Relaxed structures: Fm-3m Pt(111) on Fm-3m RbI(110)

11 cells of Pt(111) on 2 of RbI(110), with [2-31] along [001]; the film is strained by +4.6% and −1.9% in the plane and −1.6% along its normal. The learned potential PET-MAD placed the film on the substrate, for up to three pairs of terminations. DFT then relaxed up to 6 Å on each side of the interface, with the rest of the substrate held and the rest of the film rigid, and the same atoms of each slab alone.

The interface (I14Pt66Rb14), relaxed in r2SCAN+rVV10:
94
Lattice="0 7.3152 0 -10.3452 0 0 0 0 43.2" pbc="T T F"
I -5.172 3.662 6.899
I 0.001 3.662 6.899
Rb -10.344 0 6.974
Rb -5.171 0 6.974
I -7.76 0.004 9.414
I -2.588 0.004 9.414
Rb -7.756 3.661 9.425
Rb -2.583 3.661 9.425
Rb -5.173 0 12.045
Rb 0 0 12.045
I -5.173 3.658 12.045
I 0 3.658 12.045
I -7.759 0 14.632
I -2.586 0 14.632
Rb -7.759 3.658 14.632
Rb -2.586 3.658 14.632
Rb -5.173 0 17.218
Rb 0 0 17.218
I -5.173 3.658 17.218
I 0 3.658 17.218
I -7.76 7.299 19.713
I -2.587 7.292 19.727
Rb -7.749 3.64 19.804
Rb -2.571 3.635 19.918
Rb -0.002 0.286 22.21
Rb -5.18 6.931 22.206
I -5.25 3.236 22.427
I -10.218 3.982 22.44
Pt -5.326 2.983 25.089
Pt -10.041 4.313 25.092
Pt -6.303 0.3 25.231
Pt -3.422 0.994 25.202
Pt -0.667 1.608 25.241
Pt -8.143 2.313 25.213
Pt -2.513 3.65 25.231
Pt -7.224 4.993 25.22
Pt -4.364 5.671 25.233
Pt -1.606 6.302 25.205
Pt -9.062 6.995 25.226
Pt -6.553 1.976 27.416
Pt -3.77 2.607 27.418
Pt -0.917 3.28 27.435
Pt -8.483 3.933 27.41
Pt -5.635 4.6 27.419
Pt -10.339 5.92 27.398
Pt -4.692 7.263 27.445
Pt -1.876 0.611 27.472
Pt -9.389 1.274 27.45
Pt -2.808 5.26 27.467
Pt -7.501 6.597 27.474
Pt -0.282 0.211 29.631
Pt -7.804 0.892 29.632
Pt -4.996 1.552 29.615
Pt -2.174 2.223 29.639
Pt -9.695 2.876 29.623
Pt -6.883 3.552 29.626
Pt -4.064 4.2 29.623
Pt -1.222 4.878 29.634
Pt -8.762 5.533 29.613
Pt -5.927 6.198 29.646
Pt -3.115 6.869 29.636
Pt -6.234 0.486 31.822
Pt -3.413 1.151 31.822
Pt -0.591 1.816 31.822
Pt -8.115 2.481 31.822
Pt -5.294 3.146 31.822
Pt -2.472 3.811 31.822
Pt -9.996 4.476 31.822
Pt -7.175 5.141 31.822
Pt -4.353 5.806 31.822
Pt -1.532 6.471 31.822
Pt -9.056 7.136 31.822
Pt -4.659 0.089 34.029
Pt -1.837 0.754 34.029
Pt -9.361 1.419 34.029
Pt -6.54 2.084 34.029
Pt -3.718 2.749 34.029
Pt -0.897 3.414 34.029
Pt -8.421 4.079 34.029
Pt -5.599 4.744 34.029
Pt -2.778 5.409 34.029
Pt -10.302 6.074 34.029
Pt -7.48 6.739 34.029
Pt -0.263 0.369 36.272
Pt -7.787 1.034 36.272
Pt -4.965 1.699 36.272
Pt -2.144 2.364 36.272
Pt -9.667 3.029 36.272
Pt -6.846 3.694 36.272
Pt -4.025 4.359 36.272
Pt -1.203 5.024 36.272
Pt -8.727 5.689 36.272
Pt -5.905 6.354 36.272
Pt -3.084 7.019 36.272

The strained slab of Fm-3m Pt(111) alone (Pt66), relaxed in r2SCAN+rVV10:
66
Lattice="0 7.3152 0 -10.3452 0 0 0 0 25.6" pbc="T T F"
Pt -6.271 0.332 7.296
Pt -3.445 1 7.295
Pt -0.627 1.662 7.295
Pt -8.153 2.327 7.295
Pt -5.329 2.993 7.295
Pt -2.507 3.659 7.294
Pt -10.033 4.322 7.295
Pt -7.21 4.987 7.295
Pt -4.389 5.654 7.295
Pt -1.568 6.318 7.295
Pt -9.092 6.982 7.295
Pt -1.884 0.614 9.527
Pt -9.408 1.279 9.527
Pt -6.587 1.945 9.526
Pt -3.765 2.611 9.527
Pt -0.944 3.274 9.527
Pt -8.468 3.939 9.527
Pt -5.646 4.606 9.527
Pt -2.824 5.27 9.527
Pt -0.003 5.934 9.527
Pt -7.527 6.6 9.527
Pt -4.705 7.266 9.525
Pt -0.311 0.215 11.715
Pt -7.834 0.881 11.715
Pt -5.013 1.546 11.715
Pt -2.192 2.211 11.715
Pt -9.715 2.876 11.715
Pt -6.894 3.541 11.715
Pt -4.073 4.206 11.715
Pt -1.252 4.871 11.715
Pt -8.775 5.536 11.715
Pt -5.953 6.201 11.715
Pt -3.133 6.866 11.715
Pt -6.254 0.481 13.906
Pt -3.432 1.147 13.906
Pt -0.611 1.812 13.906
Pt -8.135 2.477 13.906
Pt -5.313 3.142 13.906
Pt -2.492 3.807 13.906
Pt -10.016 4.472 13.906
Pt -7.194 5.137 13.906
Pt -4.373 5.802 13.906
Pt -1.551 6.467 13.906
Pt -9.075 7.132 13.906
Pt -4.679 0.085 16.113
Pt -1.857 0.75 16.113
Pt -9.381 1.415 16.113
Pt -6.559 2.08 16.113
Pt -3.738 2.745 16.113
Pt -0.917 3.41 16.113
Pt -8.441 4.075 16.113
Pt -5.619 4.74 16.113
Pt -2.798 5.405 16.113
Pt -10.321 6.07 16.113
Pt -7.5 6.735 16.113
Pt -0.282 0.365 18.356
Pt -7.806 1.03 18.356
Pt -4.985 1.695 18.356
Pt -2.163 2.36 18.356
Pt -9.687 3.025 18.356
Pt -6.866 3.69 18.356
Pt -4.044 4.355 18.356
Pt -1.223 5.02 18.356
Pt -8.747 5.685 18.356
Pt -5.925 6.35 18.356
Pt -3.104 7.015 18.356
